Relaxed structures: amorphous SiO2/HfO2 with an oxide layer of 75% La and 25% Be

Each slab has the added oxide between SiO2 below and HfO2 above. Learned potentials melted, quenched and relaxed it. DFT then relaxed only its middle, for up to 12 steps.

A slab (Be2Hf24La6O107Si24), relaxed in r2SCAN:
163
Lattice="10.5 0 0 0 10.5 0 0 0 29" pbc="T T F"
O 2.996 5.014 5.033
O 5.366 3.873 5.434
O 5.246 6.572 5.373
Si 4.455 5.193 5.736
O 0.257 4.085 5.997
O 7.318 8.254 5.968
Si 1.819 4.564 6.1
O 7.016 1.911 6.172
O 10.146 8.079 6.322
Si 5.887 7.631 6.458
O 3.101 0.407 6.554
O 2.465 3.141 6.622
Si 5.922 2.995 6.694
O 4.772 8.794 6.711
O 1.563 6.036 6.764
Si 8.675 8.676 6.806
O 8.685 10.321 6.855
O 2.119 8.527 7.14
Si 8.118 1.306 7.206
Si 0.922 7.451 7.203
Si 3.167 1.871 7.302
O 9.255 2.443 7.317
Si 3.418 9.474 7.287
O 4.739 2.2 7.45
O 4.248 5.209 7.394
Si 10.026 3.853 7.451
O 6.521 4.073 7.785
O 6.17 6.789 7.832
O 9.201 5.213 7.851
O 8.483 7.932 8.232
Si 5.619 5.339 8.304
O 7.323 1.287 8.621
O 0.644 3.569 8.605
Si 9.276 6.598 8.75
O 0.328 7.123 8.696
O 2.486 1.594 8.757
O 3.622 9.763 8.89
Si 1.559 2.666 9.608
O 5.302 5.257 9.867
Si 7.305 1.986 10.07
O 8.67 6.02 10.139
O 8.444 3.171 10.247
O 5.897 2.737 10.355
Si 3.195 9.63 10.424
O 2.415 3.752 10.514
O 1.577 9.698 10.54
O 0.629 1.756 10.591
O 9.589 10.049 10.74
Si 5.697 4.19 11.013
Si 8.562 4.655 11.032
O 3.653 8.156 10.964
Si 0.534 0.198 11.224
O 7.365 0.814 11.18
O 3.829 0.327 11.273
O 7.289 8.609 11.471
Si 8.213 9.967 11.602
O 7.055 4.71 11.742
Si 2.935 4.362 11.94
O 9.765 4.563 12.045
O 4.546 4.03 12.137
O 2.863 5.967 12.193
Si 3.759 7.362 12.374
O 5.362 6.89 12.508
O 0.645 0.501 12.797
Si 6.695 7.838 12.813
O 2.134 3.526 13.073
O 8.584 10.132 13.131
La 10.052 2.651 13.159
La 4.572 0.269 13.316
O 3.447 8.322 13.633
O 7.674 6.917 13.702
O 6.164 9.014 13.821
O 7.934 3.32 14.05
O 6.47 1.105 14.502
O 2.943 1.34 14.49
La 6.387 5.109 14.528
Si 2.432 2.869 14.61
Hf 7.785 9.9 14.937
Si 7.54 2.168 15.115
O 0.886 2.735 15.109
O 8.841 1.204 15.338
O 3.519 3.792 15.291
La 0.729 0.232 15.444
O 9.474 8.967 15.505
O 4.584 6.046 15.733
La 4.332 8.265 16.043
La 9.499 6.903 16.245
Be 3.771 4.876 16.326
O 6.926 2.863 16.419
O 6.561 9.31 16.429
O 2.296 9.471 16.432
O 7.582 5.769 16.478
O 3.324 4.846 17.808
O 0.162 0.177 17.891
O 0.371 4.697 18.022
O 8.03 0.657 18.142
O 0.427 7.606 18.124
O 2.988 7.644 18.147
O 8.224 7.782 18.134
O 5.482 0.674 18.19
O 5.622 7.702 18.219
Hf 6.805 2.313 18.369
O 6.031 4.258 18.384
Hf 6.912 6.093 18.371
Hf 1.777 9.447 18.436
Hf 6.935 9.479 18.462
Hf 1.847 6.001 18.619
O 2.522 0.823 18.685
Be 1.904 2.047 19.394
O 8.544 2.733 19.354
Hf 9.597 0.671 19.489
O 8.572 5.77 19.565
Hf 9.873 4.213 19.668
Hf 4.45 4.316 19.715
Hf 9.61 7.747 19.722
Hf 4.277 0.702 19.773
Hf 4.328 7.691 19.795
O 3.12 2.889 19.881
O 3.241 9.389 19.935
O 8.478 9.473 19.922
O 0.506 2.336 20.039
O 3.213 5.953 20.128
O 0.49 9.408 20.146
O 5.697 2.409 20.166
O 0.547 6 20.247
O 5.803 6.09 20.196
O 5.714 9.521 20.167
O 9.845 0.745 21.84
O 4.595 4.223 21.849
O 9.846 4.222 21.841
O 4.608 7.733 21.846
O 9.859 7.733 21.836
O 4.594 0.745 21.851
O 1.875 0.735 22.047
O 7.123 0.735 22.046
O 1.876 4.229 22.047
O 7.124 4.229 22.046
O 1.886 7.732 22.037
O 7.134 7.733 22.034
Hf 0.759 2.481 22.33
Hf 6.007 2.482 22.337
Hf 0.772 5.98 22.323
Hf 6.019 5.981 22.328
Hf 0.771 9.482 22.322
Hf 6.019 9.483 22.33
Hf 3.349 0.733 23.438
Hf 8.602 0.734 23.429
Hf 3.351 4.228 23.436
Hf 8.602 4.228 23.429
Hf 3.357 7.731 23.43
Hf 8.609 7.731 23.422
O 4.645 2.484 23.818
O 9.896 2.483 23.809
O 4.653 5.981 23.8
O 9.903 5.98 23.792
O 4.653 9.484 23.802
O 9.904 9.485 23.791
O 2.201 2.481 23.86
O 7.454 2.483 23.858
O 2.212 5.985 23.854
O 7.464 5.986 23.85
O 2.211 9.478 23.853
O 7.465 9.48 23.852

A slab (Be2Hf24La6O107Si24), relaxed in r2SCAN:
163
Lattice="10.5 0 0 0 10.5 0 0 0 29" pbc="T T F"
O 10.183 8.895 5.201
O 0.717 1.18 5.424
O 9.416 6.224 5.472
O 10.373 3.712 5.55
O 7.665 4.291 5.822
O 4.187 0.811 5.919
Si 0.645 10.102 5.896
O 5.076 3.48 5.964
Si 9.2 7.764 5.967
O 7.568 8.087 6.021
O 2.51 2.918 6.101
Si 9.216 4.729 6.126
O 2.205 9.547 6.052
Si 0.905 2.618 6.227
O 4.89 8.663 6.374
Si 3.995 2.358 6.493
O 5.842 6.102 6.531
Si 6.223 4.49 6.57
Si 3.746 9.859 6.593
Si 6.169 7.696 6.83
O 10.27 10.38 7.229
O 9.73 7.758 7.502
O 0.59 2.769 7.847
O 9.373 4.705 7.756
O 4.166 2.169 8.113
O 6.368 3.982 8.098
Si 9.988 9.17 8.243
O 3.679 10.112 8.213
O 6.127 0.39 8.395
O 6.428 7.874 8.453
Si 10.389 3.931 8.769
Si 4.596 0.791 8.875
O 0.977 9.071 8.864
O 8.571 9.499 8.92
Si 6.947 9.306 9.107
O 0.888 5.054 9.377
Si 5.804 3.888 9.63
Be 7.083 1.279 9.756
O 9.588 3.256 9.966
O 6.448 2.531 10.11
O 4.224 3.734 10.168
O 4.302 1.029 10.43
O 6.337 5.219 10.371
Si 1.53 8.887 10.412
O 8.339 1.062 10.61
O 6.549 9.555 10.608
Si 0.563 5.867 10.739
O 1.016 7.402 10.779
O 9.442 5.986 10.935
O 3.085 8.745 10.888
O 2.133 2.174 11.132
Si 3.727 2.443 11.051
Si 9.04 2.415 11.213
O 0.985 10.21 11.169
O 4.746 6.877 11.607
Si 6.01 5.907 11.784
Si 1.232 1.1 12.003
O 1.258 5.065 11.959
O 10.255 1.798 12.128
Si 8.865 6.928 12.122
O 9.204 8.479 12.076
O 7.259 6.813 12.249
Si 3.757 8.008 12.183
O 8.176 3.195 12.3
La 7.821 10.129 12.477
O 4.268 2.651 12.57
O 5.768 4.82 12.96
O 4.582 9.164 13.007
O 2.753 7.258 13.243
O 1.769 0.844 13.465
O 9.536 6.252 13.465
Si 4.841 3.701 13.66
Hf 1.841 5.307 13.789
La 9.155 3.63 14.299
O 6.333 0.073 14.393
O 3.603 4.513 14.386
Si 4.967 9.702 14.506
O 0.936 3.747 14.575
O 8.8 1.099 14.849
O 5.582 2.92 14.848
Si 9.718 6.807 15.026
O 3.836 0.112 15.242
O 0.852 6.532 15.157
O 9.313 8.351 15.213
La 2.54 8.238 15.533
O 4.982 8.444 15.537
La 2.084 1.711 15.551
Hf 6.96 1.641 15.804
O 8.841 5.677 15.755
O 1.045 9.946 16.044
Hf 9.48 10.17 16.135
O 7.837 3.349 16.282
La 4.712 4.566 17.134
O 7.659 10.454 17.061
O 5.833 1.801 17.42
O 2.705 3.45 17.425
O 10.393 1.147 17.472
O 2.869 6.146 17.483
O 10.167 3.731 17.648
La 4.91 10.023 17.643
Hf 8.489 4.906 17.686
O 6.609 5.807 17.667
O 2.845 8.789 17.73
O 2.85 0.879 17.783
O 10.147 6.292 17.879
Hf 1.288 4.833 18.129
O 9.778 9.296 18.061
Hf 1.26 10.029 18.229
Be 8.246 9.947 18.581
Hf 9.975 2.223 19.133
O 8.086 3.295 19.06
O 4.916 8.34 19.124
O 7.814 8.507 19.14
O 4.767 3.355 19.217
Hf 3.043 7.318 19.226
Hf 3.021 2.228 19.254
Hf 6.415 7.014 19.31
Hf 9.779 7.603 19.312
Hf 6.397 2.189 19.35
O 1.255 3.293 19.524
O 1.18 8.434 19.521
O 8.24 0.716 19.602
O 4.788 0.799 19.739
O 4.655 5.957 19.726
O 8.307 5.995 19.69
O 1.17 0.794 19.777
O 1.471 5.916 19.767
O 2.988 1.9 21.379
O 6.488 1.897 21.379
O 9.994 1.902 21.381
O 2.987 7.149 21.377
O 6.491 7.146 21.375
O 9.999 7.152 21.378
O 2.985 4.622 21.576
O 6.487 4.62 21.572
O 9.989 4.622 21.572
O 2.989 9.872 21.578
O 6.488 9.87 21.573
O 9.991 9.872 21.577
Hf 1.239 0.487 21.865
Hf 4.738 0.486 21.864
Hf 8.238 0.484 21.864
Hf 1.237 5.739 21.861
Hf 4.736 5.734 21.858
Hf 8.237 5.734 21.86
Hf 2.984 3.149 22.964
Hf 6.485 3.148 22.964
Hf 9.988 3.151 22.964
Hf 2.989 8.398 22.964
Hf 6.488 8.396 22.962
Hf 9.991 8.4 22.966
O 1.238 1.858 23.337
O 4.736 1.853 23.337
O 8.234 1.853 23.335
O 1.238 7.106 23.338
O 4.739 7.101 23.331
O 8.239 7.103 23.331
O 1.234 4.3 23.391
O 4.737 4.294 23.385
O 8.236 4.295 23.387
O 1.24 9.548 23.394
O 4.74 9.543 23.389
O 8.237 9.544 23.39

A slab (Be2Hf24La6O107Si24), relaxed in r2SCAN:
163
Lattice="10.5 0 0 0 10.5 0 0 0 29" pbc="T T F"
O 1.71 0.561 5.337
O 2.025 3.406 5.464
O 2.77 6.049 5.727
O 9.518 6.581 5.717
O 8.828 3.955 5.775
O 4.935 7.755 5.84
O 2.35 8.626 5.845
O 10.242 9.147 5.811
Si 1.447 2 6.058
O 10.325 1.927 6.181
Si 1.227 9.735 6.18
O 7.623 1.511 6.285
Si 3.375 7.465 6.295
Si 2.111 4.739 6.441
O 7.717 8.217 6.391
Si 9.323 7.994 6.499
Si 8.882 2.516 6.552
Si 9.522 5.212 6.559
Si 6.15 8.318 6.811
O 0.576 4.932 6.939
O 5.924 9.937 6.904
Si 6.875 0.625 7.452
O 2.175 1.933 7.515
O 3.033 4.495 7.736
O 1.116 10.161 7.77
O 8.635 5.38 7.927
O 3.365 7.484 7.92
O 9.944 7.774 8.005
O 8.842 2.826 8.15
O 5.944 7.46 8.191
O 8.086 10.448 8.297
O 5.98 1.523 8.444
Si 1.67 0.915 8.667
Si 8.258 4.146 8.902
Si 4.543 7.228 9.01
O 6.67 3.954 9.125
Si 3.343 4.556 9.313
O 0.611 1.76 9.531
Si 5.694 2.681 9.549
Si 0.065 8.066 9.478
O 2.874 0.31 9.57
O 4.16 3.193 9.599
O 4.378 5.774 9.648
O 1.604 8.528 9.651
Si 8.407 10.265 9.893
O 4.27 8.477 10.009
O 9.632 9.232 10.105
O 0.07 6.63 10.238
Si 2.891 9.32 10.232
O 9.138 3.804 10.294
O 2.022 4.698 10.263
O 8.758 1.231 10.475
Si 9.959 2.312 10.535
O 7.146 9.736 10.749
O 5.932 2.131 11.053
Si 1.144 5.833 11.165
O 2.381 6.758 11.729
O 2.741 9.47 11.824
O 0.023 2.412 12.026
O 0.424 5.063 12.352
Si 7.023 9.713 12.383
Si 5.42 1.71 12.557
Si 2.263 8.108 12.657
O 5.63 0.057 12.77
O 7.441 5.581 12.867
O 6.991 8.172 12.875
O 3.894 1.975 13.008
O 0.745 8.356 12.991
La 8.475 3.633 13.076
La 1.873 3.392 13.216
O 8.185 10.464 13.166
O 6.482 2.407 13.561
Si 7.597 6.916 13.723
O 3.348 8.112 13.847
O 9.156 7.064 14.273
La 10.038 9.525 14.449
O 10.447 3.707 14.631
La 3.403 10.354 14.768
O 1.739 5.601 14.879
O 9.314 1.439 14.992
O 1.496 1.77 15.028
O 6.69 6.914 15.122
Hf 10.292 5.663 15.279
La 7.093 0.911 15.373
La 3.818 6.442 15.449
Si 0.052 2.312 15.548
O 8.308 4.66 15.5
O 1.609 9.419 15.63
O 5.414 4.66 15.688
O 5.417 9.372 15.745
Be 6.864 5.372 15.794
O 8.123 9.27 15.797
Be 6.764 8.38 15.908
O 10.204 2.72 17.083
O 6.979 2.804 17.321
O 10.176 5.453 17.252
O 3.405 7.996 17.343
O 10.337 8.052 17.335
O 3.404 0.137 17.395
O 10.328 0.063 17.524
O 3.568 5.27 17.508
O 6.962 5.43 17.49
O 6.798 8.093 17.518
O 6.852 0.133 17.616
Hf 8.637 4.054 17.693
Hf 5.265 4.192 17.674
Hf 1.549 9.256 17.651
Hf 8.668 9.244 17.863
Hf 5.05 9.267 17.875
O 4.909 2.49 18.73
O 1.688 2.467 18.897
Hf 6.892 1.491 19.03
Hf 10.46 1.487 18.969
Hf 3.264 6.568 19.023
Hf 10.449 6.589 18.98
Hf 3.258 1.346 19.065
Hf 6.868 6.721 19.088
O 1.617 7.814 19.11
O 8.7 2.573 19.156
O 5.061 7.758 19.278
O 8.657 7.772 19.258
O 8.663 5.229 19.421
O 1.624 10.465 19.437
O 5.111 0.039 19.504
O 8.576 0.049 19.481
O 5.282 5.213 19.475
O 1.587 5.377 19.521
O 3.376 1.172 21.136
O 6.877 1.179 21.141
O 10.37 1.176 21.13
O 3.385 6.42 21.131
O 6.892 6.427 21.135
O 10.375 6.422 21.126
O 3.381 3.893 21.332
O 6.88 3.9 21.338
O 10.38 3.894 21.328
O 3.383 9.145 21.323
O 6.881 9.149 21.33
O 10.378 9.148 21.32
Hf 1.63 5.006 21.613
Hf 5.132 5.011 21.62
Hf 8.634 5.015 21.617
Hf 1.629 10.26 21.609
Hf 5.132 10.264 21.622
Hf 8.629 10.268 21.615
Hf 3.377 2.422 22.723
Hf 6.878 2.429 22.728
Hf 10.377 2.423 22.719
Hf 3.383 7.674 22.714
Hf 6.886 7.677 22.72
Hf 10.381 7.676 22.71
O 1.622 1.126 23.084
O 5.124 1.129 23.097
O 8.63 1.134 23.093
O 1.628 3.57 23.147
O 8.631 3.577 23.148
O 1.631 6.379 23.079
O 5.136 6.38 23.09
O 8.641 6.383 23.092
O 1.632 8.82 23.134
O 5.131 8.82 23.144
O 8.634 8.827 23.142
O 5.125 3.572 23.152

A slab (Be2Hf24La6O107Si24), relaxed in r2SCAN:
163
Lattice="10.5 0 0 0 10.5 0 0 0 29" pbc="T T F"
O 8.546 9.016 5.133
O 9.991 1.163 5.33
O 8.214 6.169 5.362
O 1.482 3.083 5.758
O 9.409 3.753 5.775
Si 7.879 7.685 5.896
Si 9.007 10.452 5.884
O 6.736 4.058 5.958
O 2.165 5.665 6.042
O 7.59 0.715 6.101
Si 10.462 2.546 6.119
O 6.249 7.796 6.051
Si 8.198 4.75 6.205
O 3.49 7.952 6.345
O 4.088 3.887 6.379
Si 2.477 4.132 6.526
O 5.176 10.099 6.567
Si 4.969 8.501 6.79
Si 2.273 7.023 6.94
Si 5.566 3.624 7.007
O 0.841 7.789 6.989
Si 6.334 0.602 7.119
O 9.816 9.944 7.209
O 5.664 2.043 7.32
O 8.616 7.689 7.334
O 10.492 2.224 7.702
Si 10.016 8.405 7.71
O 8.33 4.993 7.822
O 2.137 4.033 8.111
O 5.89 4.426 8.406
O 4.992 8.235 8.378
O 6.987 0.029 8.485
O 2.608 6.528 8.465
Si 1.113 2.83 8.803
Si 7.31 4.896 9.086
O 2.038 1.543 9.208
O 10.248 8.273 9.279
O 4.267 10.429 9.499
O 7.847 3.558 9.776
Si 4.742 8.92 9.782
O 7.145 6.29 9.876
O 0.325 3.401 10.124
Si 3.013 6.442 10.064
Si 7.24 10.467 10.064
Si 3.285 1.103 10.168
O 4.182 2.46 10.242
O 8.771 10.187 10.326
O 3.919 5.14 10.506
O 3.801 7.852 10.542
O 6.321 9.01 10.514
Si 9.72 8.909 10.667
O 6.858 1.302 10.887
O 1.71 6.488 11.023
Si 7.347 2.854 11.131
Si 7.165 7.329 11.132
Si 4.434 3.735 11.203
O 8.659 7.862 11.341
O 2.878 0.377 11.511
O 6.045 3.729 11.594
O 0.419 9.331 11.556
Si 10.273 3.521 11.691
O 8.696 3.046 12
O 10.293 5.135 12.151
O 6.38 6.842 12.368
Si 1.07 6.134 12.49
O 3.691 3.382 12.577
O 0.643 2.696 12.699
Hf 2.055 9.517 12.727
O 2.087 5.223 13.341
O 0.941 7.476 13.42
O 3.627 9.026 13.821
O 1.624 0.394 13.92
Si 2.967 3.983 13.902
Be 0.98 1.808 13.959
La 6.948 5.66 14.433
O 2.159 2.857 14.726
O 4.099 4.735 14.798
O 9.169 6.318 14.897
O 10.249 1.657 14.977
O 7.862 3.642 15.307
La 10.101 4.085 15.271
La 3.522 0.564 15.413
La 3.637 7.275 15.362
O 5.946 7.405 15.401
Hf 0.085 7.616 15.539
O 7.817 0.909 15.741
O 9.54 9.461 15.661
O 5.138 2.43 15.813
Si 9.418 0.602 15.879
Be 4.811 3.938 15.925
O 1.237 5.895 15.917
O 1.81 8.795 15.941
O 5.78 4.827 16.708
La 6.956 9.075 16.683
Hf 6.909 2.499 16.811
O 4.767 9.938 16.912
O 9.893 0.982 17.423
O 2.231 0.543 17.518
O 0.206 3.85 17.608
O 8.229 7.2 17.645
O 0.323 7.488 17.644
O 2.926 7.186 17.73
O 2.742 3.891 17.767
O 7.932 3.988 17.914
Hf 1.454 5.61 17.978
Hf 1.727 9.086 18.001
O 7.191 0.592 18.163
Hf 1.426 2.229 18.242
Hf 6.812 5.809 18.186
O 5.749 7.712 18.397
O 5.391 2.611 18.516
La 4.954 0.412 19.112
O 0.091 9.409 19.155
Hf 9.002 0.499 19.281
Hf 4.07 3.839 19.314
Hf 9.335 3.892 19.348
Hf 9.411 7.541 19.261
O 0.023 5.692 19.395
Hf 4.131 7.21 19.364
O 5.293 5.454 19.467
O 0.077 2.165 19.622
O 3.067 9.044 19.607
O 2.865 2.188 19.755
O 2.751 5.617 19.758
O 8.057 5.725 19.829
O 8.121 9.144 19.799
O 8.103 2.237 19.9
O 4.022 0.407 21.444
O 4.021 3.911 21.445
O 4.023 7.409 21.444
O 9.274 0.409 21.452
O 9.271 3.912 21.452
O 9.274 7.408 21.451
O 1.494 0.414 21.643
O 6.746 0.416 21.643
O 1.493 3.913 21.641
O 6.746 3.915 21.644
O 1.496 7.413 21.642
O 6.747 7.415 21.645
Hf 2.609 2.165 21.928
Hf 7.861 2.165 21.935
Hf 2.61 5.663 21.929
Hf 7.861 5.664 21.937
Hf 2.611 9.163 21.929
Hf 7.862 9.165 21.936
Hf 0.026 0.413 23.036
Hf 5.273 0.413 23.029
Hf 0.026 3.913 23.035
Hf 5.274 3.913 23.03
Hf 0.026 7.413 23.035
Hf 5.274 7.413 23.03
O 3.979 2.162 23.399
O 9.23 2.165 23.408
O 3.981 5.665 23.4
O 9.231 5.665 23.411
O 3.981 9.161 23.402
O 9.232 9.161 23.41
O 1.172 2.164 23.456
O 6.42 2.164 23.457
O 1.174 5.662 23.455
O 6.421 5.663 23.458
O 1.173 9.165 23.455
O 6.42 9.166 23.457

A slab (Be2Hf24La6O107Si24), relaxed in r2SCAN:
163
Lattice="10.5 0 0 0 10.5 0 0 0 29" pbc="T T F"
O 1.194 2.421 5.238
O 9.444 0.815 5.598
O 1.853 4.984 5.621
O 3.773 2.955 5.663
O 1.628 7.661 5.716
O 3.962 6.274 5.942
O 5.391 8.342 5.872
O 7.312 9.922 5.897
O 5.031 0.62 6.012
Si 2.246 3.444 5.956
O 1.341 10.381 6.017
Si 0.433 1.247 6.06
O 9.752 8.802 6.186
Si 2.404 6.354 6.311
O 6.418 5.698 6.443
Si 8.786 10.09 6.449
Si 0.856 8.887 6.454
Si 5.823 9.786 6.486
Si 4.861 2.137 6.57
O 6.269 3.005 6.582
Si 5.295 6.881 6.586
Si 6.443 4.4 7.435
O 0.125 1.775 7.563
O 2.088 3.343 7.555
O 2.34 6.485 7.94
O 4.353 1.982 8.121
O 1.108 8.76 8.052
O 5.719 9.681 8.114
O 8.699 10.322 8.065
O 5.27 7.155 8.188
O 5.158 4.375 8.431
Si 0.986 2.712 8.543
O 7.704 4.504 8.466
Si 1.553 7.498 8.953
Si 5.941 8.342 9.043
O 0.121 3.906 9.191
Si 4.559 3.103 9.251
O 7.533 8.294 9.296
O 0.348 6.59 9.548
Si 8.295 9.743 9.54
O 1.547 1.735 9.689
O 3.265 3.771 9.927
O 7.232 0.344 10.08
Si 7.779 4.408 10.1
Si 0.162 5.14 10.229
O 2.382 8.164 10.156
O 5.428 2.36 10.404
O 7.918 2.862 10.516
O 5.207 8.616 10.454
O 9.102 5.123 10.745
O 9.378 9.447 10.71
Si 6.858 1.696 10.853
O 6.479 5.103 10.85
Si 1.36 1.475 11.268
O 1.389 4.917 11.309
Si 2.774 4.037 11.43
O 1.98 10.496 11.547
Si 2.045 8.874 11.594
O 10.437 1.754 11.863
Si 4.984 8.439 12.024
O 2.389 2.576 12.057
O 0.696 8.197 12.137
O 4.038 4.75 12.192
Si 5.567 5.359 12.206
O 8.721 7.252 12.16
Si 9.573 8.631 12.162
O 6.878 1.354 12.421
O 3.407 8.502 12.428
O 5.456 6.962 12.461
O 5.665 9.535 13.024
Be 10.05 2.513 13.139
O 9.465 3.951 13.226
Hf 8.477 5.595 13.253
O 6.477 4.859 13.44
Si 5.975 0.604 13.553
O 9.373 9.365 13.558
O 4.628 1.47 13.721
La 2.283 1.462 14.544
O 0.14 2.12 14.501
O 1.868 9.556 14.46
O 9.427 6.224 14.785
O 6.687 0.66 14.994
La 0.138 8.326 15.248
La 3.837 8.809 15.188
La 5.746 3.008 15.464
La 10.143 4.004 15.705
O 7.745 3.809 15.838
O 2.642 3.921 15.76
O 2.528 6.906 15.823
O 3.439 0.284 16.06
Be 2.869 5.409 16.121
La 7.825 0.202 17.247
O 9.191 8.597 17.245
O 9.235 2.295 17.448
O 3.778 5.423 17.493
O 6.517 8.668 17.531
O 1.375 1.906 17.595
O 6.476 2.208 17.569
O 1.247 5.352 17.641
O 9.086 5.447 17.623
O 3.823 8.813 17.635
O 1.326 8.943 17.576
O 3.887 2.046 17.705
O 6.544 5.484 17.707
Hf 2.715 0.213 17.957
Hf 2.633 3.615 18.003
Hf 7.855 3.767 18.009
Hf 7.86 7.14 18.02
Hf 2.597 7.191 18.022
O 9.376 0.169 19.051
Hf 10.446 1.929 19.111
Hf 10.442 8.971 19.108
Hf 5.26 1.935 19.211
Hf 5.18 5.438 19.202
Hf 10.437 5.429 19.214
Hf 5.288 8.929 19.154
O 4.093 0.161 19.386
O 4.072 7.141 19.433
O 9.3 7.233 19.444
O 6.567 0.189 19.499
O 9.318 3.709 19.499
O 4.065 3.758 19.464
O 1.345 0.171 19.607
O 1.345 3.655 19.61
O 1.327 7.179 19.6
O 6.589 3.693 19.658
O 6.619 7.208 19.659
O 0.203 1.941 21.293
O 5.452 1.94 21.295
O 0.201 5.443 21.292
O 5.451 5.443 21.294
O 0.202 8.943 21.291
O 5.451 8.94 21.292
O 2.73 1.934 21.489
O 7.98 1.935 21.49
O 2.73 5.433 21.489
O 7.98 5.433 21.491
O 2.73 8.934 21.489
O 7.98 8.934 21.488
Hf 1.617 0.184 21.778
Hf 6.867 0.183 21.777
Hf 1.617 3.684 21.777
Hf 6.867 3.685 21.778
Hf 1.618 7.184 21.775
Hf 6.867 7.184 21.777
Hf 4.203 1.933 22.879
Hf 9.454 1.935 22.879
Hf 4.202 5.433 22.878
Hf 9.454 5.434 22.877
Hf 4.203 8.932 22.877
Hf 9.453 8.934 22.878
O 5.499 0.186 23.249
O 0.249 3.689 23.247
O 5.498 3.688 23.25
O 0.249 7.189 23.248
O 0.249 0.189 23.251
O 3.058 0.183 23.303
O 8.308 0.184 23.302
O 3.057 3.683 23.304
O 8.308 3.684 23.306
O 3.058 7.183 23.301
O 5.498 7.189 23.25
O 8.309 7.184 23.303

A slab (Be2Hf24La6O107Si24), relaxed in r2SCAN:
163
Lattice="10.5 0 0 0 10.5 0 0 0 29" pbc="T T F"
O 4.05 3.231 5.175
O 6.595 4.036 5.247
O 1.349 4.02 5.427
O 7.47 6.649 5.438
O 6.12 1.372 5.584
O 5.039 7.69 5.593
O 3.249 5.728 5.657
Si 5.555 2.891 5.759
O 9.084 4.483 5.846
O 6.96 9.418 5.794
Si 2.902 4.169 5.907
Si 7.578 5.099 6.011
Si 6.583 7.89 6.074
O 8.576 0.774 6.266
Si 0.034 3.964 6.411
Si 3.808 7.034 6.421
Si 7.029 0.372 6.52
O 2.605 8.134 6.531
O 0.008 2.388 6.799
O 0.534 10.145 6.763
Si 9.966 0.881 7.076
O 5.448 2.96 7.366
Si 1.488 8.949 7.417
O 2.979 3.756 7.498
O 6.995 5.216 7.547
O 0.316 5.029 7.603
O 6.71 7.757 7.698
O 4.504 6.445 7.795
O 0.514 7.755 7.973
O 6.599 0.377 8.145
Si 4.164 3.02 8.322
Si 6.077 6.374 8.265
O 2.411 9.719 8.503
O 9.461 0.794 8.605
Si 0.559 6.25 8.614
O 3.743 1.508 8.731
O 2.067 6.018 9.145
Si 5.306 0.397 9.193
O 4.995 9.267 9.426
O 4.278 4.267 9.491
O 1.265 1.542 9.616
O 9.876 6.083 9.739
Si 2.044 0.109 9.828
O 6.22 6.684 9.832
Si 10.274 0.903 10.007
Si 3.32 5.521 10.037
Si 5.253 7.931 10.336
O 0.543 9.932 10.393
O 5.668 1.087 10.569
O 3.918 7.013 10.562
O 2.993 10.387 11.097
O 9.484 1.563 11.188
Si 9.51 6.094 11.326
O 2.697 4.926 11.397
O 8.503 7.342 11.616
O 5.973 8.48 11.706
O 8.951 4.753 12.034
O 0.484 6.416 11.975
La 4.777 0.642 12.595
Si 1.761 5.552 12.556
Si 7.306 7.895 12.569
La 1.503 8.948 12.614
Be 9.584 1.469 12.693
O 10.131 0.119 13.302
O 7.856 9.259 13.301
O 1.374 4.238 13.393
O 2.481 6.746 13.362
O 6.921 3.949 13.507
Si 8.574 4.067 13.502
O 6.686 6.879 13.601
O 9.159 2.548 13.691
O 3.476 9.446 13.695
O 2.884 1.495 13.889
Si 9.253 9.517 14.107
O 10.256 8.216 14.204
La 4.558 7.202 14.312
O 4.258 4.336 14.378
Si 5.768 3.637 14.62
O 5.434 2.034 14.712
Hf 2.525 3.282 14.683
O 9.219 4.902 14.729
Be 0.031 5.228 15.428
Hf 3.186 0.118 15.552
O 9.137 9.806 15.685
O 4.899 9.43 15.769
O 1.137 4.198 15.945
O 6.313 4.149 16.047
O 1.745 9.436 15.996
O 2.016 1.835 16.211
O 0.422 6.456 16.291
Hf 0.071 8.431 16.329
La 9.787 2.177 16.491
O 5.205 6.934 16.475
O 7.88 1.112 17.022
Si 5.419 8.467 16.965
La 6 2.126 17.318
O 6.992 8.541 17.254
O 3.92 0.791 17.506
O 8.845 3.941 17.735
Hf 1.596 5.317 17.733
La 7.109 5.698 17.697
O 9.347 7.993 17.886
O 10.044 0.145 18.03
O 3.373 4.061 17.971
O 2.596 6.959 17.951
Hf 2.482 2.208 18.203
Hf 8.06 9.933 18.195
O 4.637 8.815 18.329
O 0.8 3.276 18.512
O 6.293 3.774 18.863
O 6.331 0.26 19.049
O 0.367 5.726 19.224
O 5.358 6.152 19.237
Hf 4.417 0.119 19.511
O 1.912 0.824 19.462
Hf 3.754 7.317 19.512
Hf 9.61 3.931 19.575
Hf 4.606 4.247 19.72
O 3.999 2.213 19.777
Hf 9.852 7.427 19.756
Hf 0.121 0.172 19.93
O 0.726 8.799 19.961
O 9.173 2.037 20.106
O 8.506 5.661 20.126
O 8.6 9.221 20.106
O 3.067 5.534 20.263
O 3.369 9.133 20.323
O 9.771 0.368 21.846
O 9.769 3.865 21.848
O 4.517 7.362 21.847
O 9.767 7.363 21.841
O 4.522 0.367 21.852
O 4.52 3.864 21.853
O 1.992 0.367 22.046
O 7.239 0.363 22.043
O 1.989 3.865 22.047
O 7.239 3.862 22.046
O 1.986 7.365 22.036
O 7.237 7.364 22.035
Hf 3.106 2.116 22.337
Hf 8.355 2.114 22.33
Hf 3.103 5.616 22.331
Hf 8.353 5.614 22.325
Hf 3.103 9.114 22.328
Hf 8.353 9.113 22.323
Hf 0.517 0.363 23.434
Hf 5.768 0.361 23.437
Hf 0.514 3.864 23.436
Hf 5.767 3.863 23.438
Hf 0.514 7.364 23.428
Hf 5.766 7.362 23.431
O 4.469 2.117 23.817
O 9.718 2.116 23.808
O 4.468 5.617 23.808
O 9.716 5.619 23.804
O 4.469 9.112 23.803
O 9.718 9.115 23.798
O 1.66 2.115 23.86
O 6.912 2.111 23.857
O 1.659 5.617 23.855
O 6.911 5.615 23.852
O 1.661 9.111 23.853
O 6.913 9.11 23.853
